Relaxed structures from a DFT study of these cases:
- the reaction O-H* + Hf(NMe2)4 → O-Hf(NMe2)3* + HNMe2 (Hf(NMe2)4 = tetrakis(dimethylamido)hafnium) on amorphous HfO2 with 6.7 OH per nm²
- the reaction Hf(NMe2)4 → Hf(NMe2)3* + NMe2* (Hf(NMe2)4 = tetrakis(dimethylamido)hafnium) on amorphous HfO2 with 6.7 OH per nm²
- the reaction Hf(NMe2)4 → HfC8H24N4(H)* (in which the surface's O-H bond parts, with what it took from the surface in brackets; Hf(NMe2)4 = tetrakis(dimethylamido)hafnium) on amorphous HfO2 with 6.7 OH per nm²
- tetrakis(dimethylamido)hafnium adsorbed on amorphous HfO2 with 6.7 OH per nm²

They can include metastable forms and reference structures, such as a clean host or a free molecule. Learned potentials proposed many of the starting structures, and made any amorphous part.

A slab (C8H38Hf29N4O63), relaxed in r2SCAN+rVV10 with the first 49 atoms held:
142
Lattice="11.0452 0 0 -0.3012 10.8186 0 0 0 35" pbc="T T F"
H 3.936 6.808 6
O 4.146 7.474 6.655
H 0.503 1.544 7.021
H 2.618 3.776 7.006
O 1.034 0.885 7.479
O 1.971 3.436 7.627
H 6.892 8.544 7.691
O 1.544 9.102 7.87
O 9.528 8.735 8.066
Hf 3.057 7.979 8.209
H 4.377 10.627 8.22
O 2.018 6.307 8.3
O 4.565 9.685 8.312
O 6.901 8.256 8.61
Hf -0.088 9.996 8.558
O 10.165 4.413 8.75
Hf 2.333 1.742 8.914
O 4.261 1.958 8.916
Hf 1.026 4.792 8.981
H 6.879 6.044 8.958
O 9.872 0.572 9.287
O 6.962 5.309 9.578
O 7.57 2.533 9.751
Hf 8.725 8.243 9.782
O 1.72 0.124 9.932
Hf 5.617 9.168 10.042
O 1.548 3.061 10.13
Hf 8.717 4.309 10.109
O 3.958 7.954 10.117
Hf 5.618 2.347 10.356
O 9.403 6.454 10.39
O 10.53 9.066 10.431
O 5.564 0.263 10.567
Hf 8.797 1.012 10.78
O 7.66 9.826 10.836
O 0.983 5.385 10.872
O 5.046 4.194 10.951
O 6.887 7.56 10.973
O 9.74 2.813 11.216
Hf 6.206 5.764 11.69
O 1.466 8.172 11.661
Hf 0.732 10.249 11.7
Hf -0.152 6.857 11.828
Hf 0.517 3.438 11.92
O 7.726 4.499 11.956
O 4.279 2.08 12.061
O 6.846 1.814 12.203
Hf 3.387 7.977 12.179
O 5.192 9.052 12.168
O 9.93 0.169 12.276
O 0.967 1.469 12.338
O 4.173 6.12 12.327
Hf 5.172 0.309 12.648
O 10.282 5.036 12.569
O 2.787 10.178 12.555
Hf 4.026 4.005 12.76
O 9.406 8.11 12.794
Hf 7.376 8.681 12.773
O 2.091 3.855 13.158
O 6.795 6.845 13.495
O 6.677 10.442 13.525
Hf 7.473 3.124 13.607
O 5.771 4.278 13.596
O 0.438 9.906 13.726
O 0.416 6.852 13.883
Hf 10.743 1.06 13.987
O -0.085 3.148 14.188
O 3.023 8.115 14.25
O 8.839 1.747 14.326
O 4.413 0.149 14.534
Hf 10.229 5.137 14.543
Hf 10.143 8.622 14.737
Hf 2.241 10.094 14.744
O 8.286 4.702 14.798
H 5.767 4.932 14.854
O 7.922 8.734 14.885
O 6.492 1.912 15.005
O 3.212 5.206 14.972
O 1.532 1.216 15.077
Hf 1.856 3.282 15.145
Hf 7.851 0.144 15.208
O 3.884 2.871 15.339
Hf 1.907 6.802 15.338
Hf 7.474 6.64 15.44
O 9.603 10.518 15.401
O 9.503 6.845 15.544
O 0.755 5.025 15.775
O 5.837 5.351 15.802
O 0.984 8.601 15.858
Hf 4.992 1.246 16.128
Hf 4.154 4.636 16.695
H 6.249 8.731 16.724
O 3.037 10.721 16.71
O 6.205 10.762 16.699
O 6.402 7.782 16.913
O 2.314 3.596 17.244
O 2.897 6.362 17.162
H 2.646 0.12 17.341
H 8.682 3.699 17.311
H 6.963 4 17.286
H 8.53 9.024 17.36
H 10.184 5.248 17.504
O 4.986 2.792 17.637
H 1.643 4.211 17.566
C 7.873 4.239 17.82
N 8.126 5.684 17.797
H 3.094 6.831 17.972
H 3.685 8.639 17.993
H 9.869 6.882 18.071
C 9.544 5.851 18.158
H 5.69 2.863 18.287
H 10.021 9.021 18.309
O 5.083 5.592 18.422
C 8.935 9.205 18.355
H 5.661 9.593 18.576
H 8.805 10.277 18.574
H 7.825 3.844 18.851
Hf 6.785 7.028 18.856
C 3.861 8.812 19.052
H 5.099 5.046 19.215
H 9.737 5.511 19.187
N 8.276 8.372 19.345
N 5.304 8.948 19.289
H 3.321 9.724 19.329
H 3.465 7.991 19.656
C 8.895 8.588 20.634
C 5.553 9.568 20.6
H 9.933 8.215 20.655
H 6.616 9.769 20.704
H 4.989 10.502 20.707
N 6.507 6.242 20.763
H 8.545 5.717 20.861
H 8.948 9.662 20.88
H 4.444 6.532 21.023
C 7.622 5.607 21.436
H 8.338 8.091 21.427
H 5.247 8.884 21.392
C 5.3 6.091 21.539
H 7.451 4.528 21.581
H 5.058 5.032 21.736
H 7.806 6.038 22.433
H 5.378 6.575 22.526

A slab (C8H38Hf29N4O63), relaxed in r2SCAN+rVV10 with the first 49 atoms held:
142
Lattice="11.0452 0 0 -0.3012 10.8186 0 0 0 35" pbc="T T F"
H 3.936 6.808 6
O 4.146 7.474 6.655
H 0.503 1.544 7.021
H 2.618 3.776 7.006
O 1.034 0.885 7.479
O 1.971 3.436 7.627
H 6.892 8.544 7.691
O 1.544 9.102 7.87
O 9.528 8.735 8.066
Hf 3.057 7.979 8.209
H 4.377 10.627 8.22
O 2.018 6.307 8.3
O 4.565 9.685 8.312
O 6.901 8.256 8.61
Hf -0.088 9.996 8.558
O 10.165 4.413 8.75
Hf 2.333 1.742 8.914
O 4.261 1.958 8.916
Hf 1.026 4.792 8.981
H 6.879 6.044 8.958
O 9.872 0.572 9.287
O 6.962 5.309 9.578
O 7.57 2.533 9.751
Hf 8.725 8.243 9.782
O 1.72 0.124 9.932
Hf 5.617 9.168 10.042
O 1.548 3.061 10.13
Hf 8.717 4.309 10.109
O 3.958 7.954 10.117
Hf 5.618 2.347 10.356
O 9.403 6.454 10.39
O 10.53 9.066 10.431
O 5.564 0.263 10.567
Hf 8.797 1.012 10.78
O 7.66 9.826 10.836
O 0.983 5.385 10.872
O 5.046 4.194 10.951
O 6.887 7.56 10.973
O 9.74 2.813 11.216
Hf 6.206 5.764 11.69
O 1.466 8.172 11.661
Hf 0.732 10.249 11.7
Hf -0.152 6.857 11.828
Hf 0.517 3.438 11.92
O 7.726 4.499 11.956
O 4.279 2.08 12.061
O 6.846 1.814 12.203
Hf 3.387 7.977 12.179
O 5.192 9.052 12.168
O 9.962 0.156 12.26
O 0.983 1.479 12.339
O 4.179 6.116 12.336
O 2.798 10.174 12.546
Hf 5.144 0.3 12.642
O 10.297 5.041 12.599
Hf 7.394 8.712 12.736
Hf 4.03 3.994 12.786
O 9.415 8.09 12.792
O 2.083 3.891 13.147
O 6.754 6.889 13.466
O 6.692 10.465 13.485
Hf 7.486 3.13 13.605
O 5.789 4.272 13.603
O 0.46 9.904 13.733
O 0.401 6.871 13.926
Hf 10.792 1.06 13.987
O 8.868 1.731 14.237
O -0.074 3.158 14.228
O 3.029 8.109 14.247
O 4.427 0.18 14.527
Hf 10.229 5.161 14.582
O 8.286 4.702 14.807
Hf 10.174 8.602 14.756
O 7.962 8.776 14.824
Hf 2.271 10.096 14.758
H 5.807 4.897 14.897
O 3.216 5.189 15.007
Hf 7.918 0.146 15.132
O 1.568 1.226 15.067
O 6.595 1.903 15.133
Hf 1.855 3.313 15.138
O 3.904 2.857 15.207
Hf 7.411 6.722 15.354
Hf 1.949 6.794 15.378
O 9.636 10.528 15.397
O 9.446 6.85 15.625
O 0.751 5.056 15.825
O 5.887 5.32 15.835
O 1.003 8.601 15.873
Hf 4.946 1.357 16.139
O 6.226 10.666 16.646
O 3.11 10.686 16.698
Hf 4.207 4.554 16.752
O 6.43 7.755 16.815
H 6.123 9.719 16.879
H 5.535 7.438 16.977
H 9.226 2.426 17.209
O 2.342 3.548 17.21
O 3.076 6.432 17.164
H 7.157 3.598 17.279
H 9.208 4.843 17.379
H 2.515 10.723 17.452
O 5.032 2.784 17.58
H 1.675 4.116 17.614
H 7.933 1.482 18.03
H 2.997 6.801 18.047
C 8.551 2.38 18.078
N 7.686 3.566 18.151
C 8.491 4.789 18.206
H 7.839 5.665 18.172
O 5.178 5.214 18.494
H 5.627 6.05 18.631
H 4.658 0.46 18.829
H 9.164 2.316 18.978
H 9.05 4.828 19.139
H 5.796 10.309 19.193
C 5.371 0.201 19.616
Hf 5.632 3.344 19.626
H 2.022 4.752 19.735
H 2.012 2.315 19.917
N 6.006 1.378 20.157
H 3.492 5.648 20.174
N 3.683 3.558 20.3
C 2.899 4.764 20.411
H 4.505 10.474 20.391
H 3.419 1.497 20.629
C 2.846 2.422 20.633
H 8.623 3.504 20.788
H 7.704 0.314 20.853
N 6.711 4.333 21.093
C 6.902 0.973 21.225
H 8.637 5.194 21.335
C 8.112 4.229 21.425
H 2.496 4.891 21.428
H 2.399 2.531 21.633
H 7.359 1.837 21.703
H 5.01 5.343 21.814
H 6.517 6.276 21.923
H 6.365 0.411 22.004
C 6.079 5.267 22.006
H 8.252 3.897 22.467
H 6.204 4.952 23.054

A slab (C8H38Hf29N4O63), relaxed in r2SCAN+rVV10 with the first 49 atoms held:
142
Lattice="11.0452 0 0 -0.3012 10.8186 0 0 0 35" pbc="T T F"
H 3.936 6.808 6
O 4.146 7.474 6.655
H 0.503 1.544 7.021
H 2.618 3.776 7.006
O 1.034 0.885 7.479
O 1.971 3.436 7.627
H 6.892 8.544 7.691
O 1.544 9.102 7.87
O 9.528 8.735 8.066
Hf 3.057 7.979 8.209
H 4.377 10.627 8.22
O 2.018 6.307 8.3
O 4.565 9.685 8.312
O 6.901 8.256 8.61
Hf -0.088 9.996 8.558
O 10.165 4.413 8.75
Hf 2.333 1.742 8.914
O 4.261 1.958 8.916
Hf 1.026 4.792 8.981
H 6.879 6.044 8.958
O 9.872 0.572 9.287
O 6.962 5.309 9.578
O 7.57 2.533 9.751
Hf 8.725 8.243 9.782
O 1.72 0.124 9.932
Hf 5.617 9.168 10.042
O 1.548 3.061 10.13
Hf 8.717 4.309 10.109
O 3.958 7.954 10.117
Hf 5.618 2.347 10.356
O 9.403 6.454 10.39
O 10.53 9.066 10.431
O 5.564 0.263 10.567
Hf 8.797 1.012 10.78
O 7.66 9.826 10.836
O 0.983 5.385 10.872
O 5.046 4.194 10.951
O 6.887 7.56 10.973
O 9.74 2.813 11.216
Hf 6.206 5.764 11.69
O 1.466 8.172 11.661
Hf 0.732 10.249 11.7
Hf -0.152 6.857 11.828
Hf 0.517 3.438 11.92
O 7.726 4.499 11.956
O 4.279 2.08 12.061
O 6.846 1.814 12.203
Hf 3.387 7.977 12.179
O 5.192 9.052 12.168
O 9.958 0.167 12.26
O 0.983 1.477 12.339
O 4.185 6.125 12.329
Hf 5.165 0.304 12.632
O 10.284 5.04 12.576
O 2.796 10.187 12.558
Hf 4.028 4 12.797
O 9.401 8.116 12.789
Hf 7.376 8.666 12.774
O 2.075 3.882 13.127
O 6.792 6.845 13.495
O 6.699 10.451 13.513
Hf 7.505 3.148 13.581
O 5.804 4.265 13.584
O 0.453 9.923 13.725
O 0.4 6.879 13.899
Hf 10.772 1.064 13.975
O 10.956 3.161 14.191
O 8.849 1.723 14.272
O 3.036 8.135 14.263
O 4.469 0.104 14.546
Hf 10.248 5.179 14.555
Hf 10.168 8.605 14.727
Hf 2.254 10.078 14.742
O 8.305 4.707 14.795
H 5.794 4.866 14.862
O 3.208 5.226 14.886
O 7.925 8.75 14.899
O 1.537 1.247 15.069
O 6.552 1.912 15.072
O 3.881 2.88 15.071
Hf 1.834 3.309 15.093
Hf 7.903 0.146 15.162
Hf 1.973 6.816 15.439
O 9.614 10.527 15.388
Hf 7.461 6.635 15.467
O 9.497 6.859 15.563
O 0.76 5.04 15.811
O 5.855 5.289 15.802
O 0.989 8.646 15.849
Hf 4.886 1.431 16.002
H 5.899 8.625 16.469
O 3.335 0.023 16.683
Hf 4.091 4.821 16.693
O 6.211 7.769 16.785
O 6.204 10.816 16.752
O 3.014 6.447 17.127
O 2.371 3.573 17.188
H 2.636 0.224 17.311
H 7.129 4.004 17.336
H 8.878 4.048 17.457
H 1.669 4.158 17.507
O 4.878 2.813 17.62
H 8.499 9.305 17.583
H 6.291 10.291 17.567
N 7.94 5.928 17.724
H 10.069 5.985 17.749
C 7.951 4.469 17.874
H 4.233 9.587 18.187
H 4.258 2.658 18.339
C 9.216 6.392 18.304
H 9.315 7.476 18.265
H 3.729 7.29 18.442
O 5.171 5.385 18.502
H 8.199 10.798 18.49
C 8.331 9.708 18.586
H 5.696 4.588 18.659
Hf 6.426 7.135 18.832
H 7.917 4.175 18.936
C 3.868 9.188 19.129
H 2.78 9.319 19.142
N 4.209 7.765 19.238
N 7.196 9.07 19.227
H 9.263 9.562 19.157
H 9.307 6.071 19.35
H 4.299 9.747 19.958
H 6.497 10.776 20.283
H 3.771 6.119 20.467
C 3.627 7.197 20.465
H 2.554 7.413 20.515
C 6.897 9.766 20.467
N 6.911 6.41 20.72
H 5.548 4.801 20.826
H 8.498 7.761 21.031
H 6.165 9.213 21.06
H 7.793 9.891 21.094
H 4.117 7.622 21.342
C 6.356 5.254 21.4
C 7.985 6.945 21.539
H 7.123 4.485 21.579
H 8.733 6.17 21.768
H 5.949 5.527 22.387
H 7.614 7.32 22.506

A slab (C8H38Hf29N4O63), relaxed in r2SCAN+rVV10 with the first 49 atoms held:
142
Lattice="11.0452 0 0 -0.3012 10.8186 0 0 0 35" pbc="T T F"
H 3.936 6.808 6
O 4.146 7.474 6.655
H 0.503 1.544 7.021
H 2.618 3.776 7.006
O 1.034 0.885 7.479
O 1.971 3.436 7.627
H 6.892 8.544 7.691
O 1.544 9.102 7.87
O 9.528 8.735 8.066
Hf 3.057 7.979 8.209
H 4.377 10.627 8.22
O 2.018 6.307 8.3
O 4.565 9.685 8.312
O 6.901 8.256 8.61
Hf -0.088 9.996 8.558
O 10.165 4.413 8.75
Hf 2.333 1.742 8.914
O 4.261 1.958 8.916
Hf 1.026 4.792 8.981
H 6.879 6.044 8.958
O 9.872 0.572 9.287
O 6.962 5.309 9.578
O 7.57 2.533 9.751
Hf 8.725 8.243 9.782
O 1.72 0.124 9.932
Hf 5.617 9.168 10.042
O 1.548 3.061 10.13
Hf 8.717 4.309 10.109
O 3.958 7.954 10.117
Hf 5.618 2.347 10.356
O 9.403 6.454 10.39
O 10.53 9.066 10.431
O 5.564 0.263 10.567
Hf 8.797 1.012 10.78
O 7.66 9.826 10.836
O 0.983 5.385 10.872
O 5.046 4.194 10.951
O 6.887 7.56 10.973
O 9.74 2.813 11.216
Hf 6.206 5.764 11.69
O 1.466 8.172 11.661
Hf 0.732 10.249 11.7
Hf -0.152 6.857 11.828
Hf 0.517 3.438 11.92
O 7.726 4.499 11.956
O 4.279 2.08 12.061
O 6.846 1.814 12.203
Hf 3.387 7.977 12.179
O 5.192 9.052 12.168
O 9.968 0.158 12.255
O 0.988 1.481 12.341
O 4.176 6.115 12.336
O 2.798 10.178 12.547
Hf 5.143 0.298 12.641
O 10.293 5.041 12.595
Hf 7.386 8.703 12.742
Hf 4.034 3.991 12.791
O 9.413 8.094 12.795
O 2.083 3.908 13.149
O 6.745 6.889 13.467
O 6.691 10.463 13.485
Hf 7.49 3.128 13.597
O 5.795 4.274 13.604
O 0.46 9.906 13.734
O 0.404 6.87 13.918
Hf 10.787 1.058 13.983
O 8.865 1.724 14.236
O -0.075 3.153 14.215
O 3.024 8.117 14.247
O 4.428 0.171 14.529
Hf 10.233 5.157 14.577
O 8.293 4.692 14.826
Hf 10.167 8.604 14.754
O 7.946 8.767 14.834
Hf 2.267 10.099 14.764
H 5.823 4.882 14.909
O 3.219 5.216 15.015
Hf 7.909 0.141 15.136
O 1.563 1.227 15.07
O 6.586 1.9 15.107
Hf 1.853 3.311 15.129
O 3.898 2.872 15.167
Hf 7.434 6.705 15.366
Hf 1.937 6.804 15.371
O 9.628 10.525 15.393
O 9.47 6.845 15.611
O 0.753 5.044 15.815
O 5.903 5.304 15.847
O 1.002 8.612 15.873
Hf 4.936 1.384 16.111
Hf 4.194 4.605 16.749
O 3.108 10.733 16.716
O 6.207 10.691 16.654
H 9.261 2.594 16.952
O 6.648 7.662 16.95
H 6.097 9.77 16.953
H 7.283 3.824 17.118
O 2.357 3.55 17.199
O 2.989 6.42 17.192
H 2.788 0.02 17.443
O 5.058 2.828 17.543
H 6.086 7.121 17.519
H 1.684 4.118 17.595
H 9.43 4.925 17.591
H 7.994 1.59 17.753
C 8.613 2.486 17.835
N 7.754 3.666 18.01
H 2.967 6.925 18.008
H 7.981 5.749 18.212
C 8.584 4.844 18.285
O 5.153 5.268 18.491
H 9.245 2.366 18.714
H 5.11 0.193 19.118
H 4.815 5.864 19.163
H 8.972 4.78 19.303
H 6.387 10.261 19.358
Hf 5.756 3.29 19.509
H 3.377 1.304 19.559
H 2.016 2.43 19.575
C 5.961 0.141 19.803
N 6.544 1.444 20.026
H 6.902 6.431 19.965
C 2.918 2.119 20.125
H 8.493 0.666 20.322
N 3.848 3.207 20.306
H 2.403 4.762 20.372
H 5.301 10.502 20.741
C 7.75 1.314 20.817
N 6.529 4.595 20.916
H 8.215 2.289 20.986
C 3.213 4.311 20.98
C 6.892 5.988 20.962
H 2.587 1.698 21.088
H 3.939 5.094 21.214
H 7.891 6.145 21.4
H 6.191 6.573 21.585
H 7.549 0.867 21.804
H 2.748 4.005 21.93
H 6.121 3.009 22.248
C 6.466 4.048 22.261
H 7.447 4.067 22.762
H 5.764 4.614 22.894

A slab (C8H38Hf29N4O63), relaxed in r2SCAN+rVV10 with the first 49 atoms held:
142
Lattice="11.0452 0 0 -0.3012 10.8186 0 0 0 35" pbc="T T F"
H 3.936 6.808 6
O 4.146 7.474 6.655
H 0.503 1.544 7.021
H 2.618 3.776 7.006
O 1.034 0.885 7.479
O 1.971 3.436 7.627
H 6.892 8.544 7.691
O 1.544 9.102 7.87
O 9.528 8.735 8.066
Hf 3.057 7.979 8.209
H 4.377 10.627 8.22
O 2.018 6.307 8.3
O 4.565 9.685 8.312
O 6.901 8.256 8.61
Hf -0.088 9.996 8.558
O 10.165 4.413 8.75
Hf 2.333 1.742 8.914
O 4.261 1.958 8.916
Hf 1.026 4.792 8.981
H 6.879 6.044 8.958
O 9.872 0.572 9.287
O 6.962 5.309 9.578
O 7.57 2.533 9.751
Hf 8.725 8.243 9.782
O 1.72 0.124 9.932
Hf 5.617 9.168 10.042
O 1.548 3.061 10.13
Hf 8.717 4.309 10.109
O 3.958 7.954 10.117
Hf 5.618 2.347 10.356
O 9.403 6.454 10.39
O 10.53 9.066 10.431
O 5.564 0.263 10.567
Hf 8.797 1.012 10.78
O 7.66 9.826 10.836
O 0.983 5.385 10.872
O 5.046 4.194 10.951
O 6.887 7.56 10.973
O 9.74 2.813 11.216
Hf 6.206 5.764 11.69
O 1.466 8.172 11.661
Hf 0.732 10.249 11.7
Hf -0.152 6.857 11.828
Hf 0.517 3.438 11.92
O 7.726 4.499 11.956
O 4.279 2.08 12.061
O 6.846 1.814 12.203
Hf 3.387 7.977 12.179
O 5.192 9.052 12.168
O 9.973 0.17 12.256
O 0.999 1.49 12.356
O 4.185 6.127 12.353
O 2.79 10.192 12.549
Hf 5.137 0.299 12.649
O 10.282 5.043 12.587
Hf 7.385 8.698 12.745
Hf 4.038 3.959 12.838
O 9.406 8.107 12.822
O 2.064 4.002 13.137
O 6.769 6.878 13.448
O 6.716 10.465 13.476
Hf 7.484 3.136 13.58
O 5.815 4.318 13.627
O 0.459 9.913 13.736
O 0.419 6.865 13.907
Hf 10.784 1.06 13.988
O -0.062 3.157 14.203
O 8.865 1.743 14.272
O 3.022 8.125 14.251
O 4.472 0.08 14.541
Hf 10.273 5.156 14.566
O 3.844 2.784 14.845
O 8.309 4.723 14.822
Hf 10.184 8.617 14.763
Hf 2.281 10.11 14.768
H 5.772 4.963 14.93
O 7.88 8.731 14.91
O 6.561 1.906 15.032
Hf 7.875 0.167 15.138
O 1.537 1.22 15.094
Hf 1.878 3.306 15.096
O 3.245 5.218 15.072
Hf 7.488 6.634 15.316
Hf 1.954 6.808 15.374
O 9.59 10.515 15.383
O 9.511 6.842 15.598
O 0.773 5.052 15.816
O 5.872 5.429 15.855
O 0.989 8.619 15.871
Hf 4.89 1.499 16.046
O 6.516 0.05 16.734
O 3.114 10.81 16.71
Hf 4.2 4.729 16.849
O 2.381 3.574 17.177
O 2.962 6.526 17.214
H 5.942 10.06 17.182
O 7.084 7.295 17.269
H 2.787 0.14 17.424
O 4.978 2.971 17.358
H 1.663 4.164 17.448
H 7.552 8.129 17.406
H 7.356 4.546 17.577
H 9.439 5.72 17.669
H 9.679 3.959 17.753
H 9.494 7.817 17.907
H 3.027 7.08 17.997
C 9.247 4.83 18.265
N 7.803 4.657 18.49
H 8.055 2.552 18.688
O 5.018 5.429 18.676
H 9.549 9.372 18.764
C 9.506 8.277 18.897
H 5.19 4.599 19.142
H 4.875 10.215 19.134
C 7.577 3.39 19.21
H 9.746 4.947 19.228
H 6.513 3.165 19.269
H 3.172 8.596 19.315
Hf 6.652 6.735 19.399
H 10.46 7.989 19.365
H 6.565 9.815 19.522
N 8.371 7.871 19.698
N 5.217 8.203 19.701
C 5.526 9.618 19.796
H 3.537 6.958 19.934
C 3.817 8.012 20
H 7.994 3.468 20.211
H 5.369 10.008 20.815
H 8.521 9.577 20.949
H 3.559 8.355 21.015
C 8.485 8.478 21.017
N 6.677 5.764 21.223
H 8.762 5.585 21.382
H 4.585 5.765 21.454
H 9.403 8.157 21.533
H 7.633 8.212 21.647
C 7.858 5.385 21.962
C 5.488 5.477 21.996
H 7.854 4.317 22.236
H 5.404 4.403 22.235
H 7.943 5.946 22.907
H 5.482 6.017 22.956

A slab (C8H38Hf29N4O63), relaxed in r2SCAN+rVV10 with the first 49 atoms held:
142
Lattice="11.0452 0 0 -0.3012 10.8186 0 0 0 35" pbc="T T F"
H 3.936 6.808 6
O 4.146 7.474 6.655
H 0.503 1.544 7.021
H 2.618 3.776 7.006
O 1.034 0.885 7.479
O 1.971 3.436 7.627
H 6.892 8.544 7.691
O 1.544 9.102 7.87
O 9.528 8.735 8.066
Hf 3.057 7.979 8.209
H 4.377 10.627 8.22
O 2.018 6.307 8.3
O 4.565 9.685 8.312
O 6.901 8.256 8.61
Hf -0.088 9.996 8.558
O 10.165 4.413 8.75
Hf 2.333 1.742 8.914
O 4.261 1.958 8.916
Hf 1.026 4.792 8.981
H 6.879 6.044 8.958
O 9.872 0.572 9.287
O 6.962 5.309 9.578
O 7.57 2.533 9.751
Hf 8.725 8.243 9.782
O 1.72 0.124 9.932
Hf 5.617 9.168 10.042
O 1.548 3.061 10.13
Hf 8.717 4.309 10.109
O 3.958 7.954 10.117
Hf 5.618 2.347 10.356
O 9.403 6.454 10.39
O 10.53 9.066 10.431
O 5.564 0.263 10.567
Hf 8.797 1.012 10.78
O 7.66 9.826 10.836
O 0.983 5.385 10.872
O 5.046 4.194 10.951
O 6.887 7.56 10.973
O 9.74 2.813 11.216
Hf 6.206 5.764 11.69
O 1.466 8.172 11.661
Hf 0.732 10.249 11.7
Hf -0.152 6.857 11.828
Hf 0.517 3.438 11.92
O 7.726 4.499 11.956
O 4.279 2.08 12.061
O 6.846 1.814 12.203
Hf 3.387 7.977 12.179
O 5.192 9.052 12.168
O 9.967 0.158 12.256
O 0.988 1.481 12.342
O 4.177 6.115 12.336
O 2.797 10.177 12.546
Hf 5.146 0.299 12.641
O 10.293 5.04 12.594
Hf 7.386 8.702 12.743
Hf 4.034 3.991 12.792
O 9.413 8.094 12.796
O 2.083 3.907 13.149
O 6.745 6.889 13.468
O 6.691 10.462 13.488
Hf 7.489 3.127 13.598
O 5.795 4.273 13.607
O 0.459 9.905 13.734
O 0.404 6.869 13.917
Hf 10.787 1.057 13.984
O 8.863 1.722 14.237
O -0.076 3.153 14.217
O 3.024 8.116 14.246
O 4.425 0.174 14.527
Hf 10.233 5.156 14.577
O 8.293 4.692 14.826
Hf 10.168 8.604 14.755
O 7.946 8.767 14.835
Hf 2.268 10.097 14.761
H 5.825 4.88 14.913
O 3.22 5.216 15.014
Hf 7.909 0.14 15.139
O 1.563 1.226 15.073
O 6.583 1.897 15.105
Hf 1.853 3.309 15.129
O 3.897 2.87 15.171
Hf 7.435 6.706 15.367
Hf 1.938 6.802 15.369
O 9.628 10.525 15.394
O 9.47 6.844 15.612
O 0.754 5.045 15.814
O 5.905 5.302 15.851
O 1.002 8.61 15.872
Hf 4.937 1.379 16.112
Hf 4.194 4.603 16.749
O 3.114 10.714 16.71
O 6.209 10.695 16.663
H 9.212 2.655 16.855
O 6.647 7.662 16.951
H 6.098 9.774 16.965
H 7.265 3.875 17.14
O 2.354 3.554 17.197
O 2.99 6.422 17.191
H 2.498 10.783 17.445
O 5.057 2.827 17.54
H 6.086 7.122 17.521
H 1.682 4.123 17.59
H 9.405 4.983 17.611
H 8.011 1.62 17.715
C 8.621 2.524 17.772
N 7.754 3.686 18.016
H 2.979 6.941 17.997
C 8.577 4.862 18.322
H 7.962 5.762 18.302
O 5.143 5.256 18.505
H 9.306 2.403 18.61
H 3.284 1.444 19.071
H 4.794 5.847 19.175
H 8.994 4.759 19.325
H 5.035 0.199 19.355
H 6.319 10.237 19.408
Hf 5.746 3.267 19.51
H 1.931 2.415 19.632
C 5.971 0.149 19.919
C 2.913 2.015 19.926
N 6.601 1.446 20.015
H 6.776 6.433 20.028
H 8.563 0.655 20.158
N 3.836 3.067 20.278
C 7.872 1.327 20.693
H 2.745 1.312 20.759
H 8.358 2.302 20.79
H 2.314 4.424 20.85
N 6.494 4.561 20.941
H 5.434 10.55 20.912
C 6.821 5.963 21.011
C 3.233 3.954 21.247
H 7.835 6.133 21.407
H 3.927 4.749 21.529
H 7.756 0.917 21.709
H 6.135 6.509 21.682
H 6.249 2.92 22.247
H 2.938 3.428 22.169
C 6.562 3.968 22.268
H 7.58 4.006 22.686
H 5.9 4.493 22.975
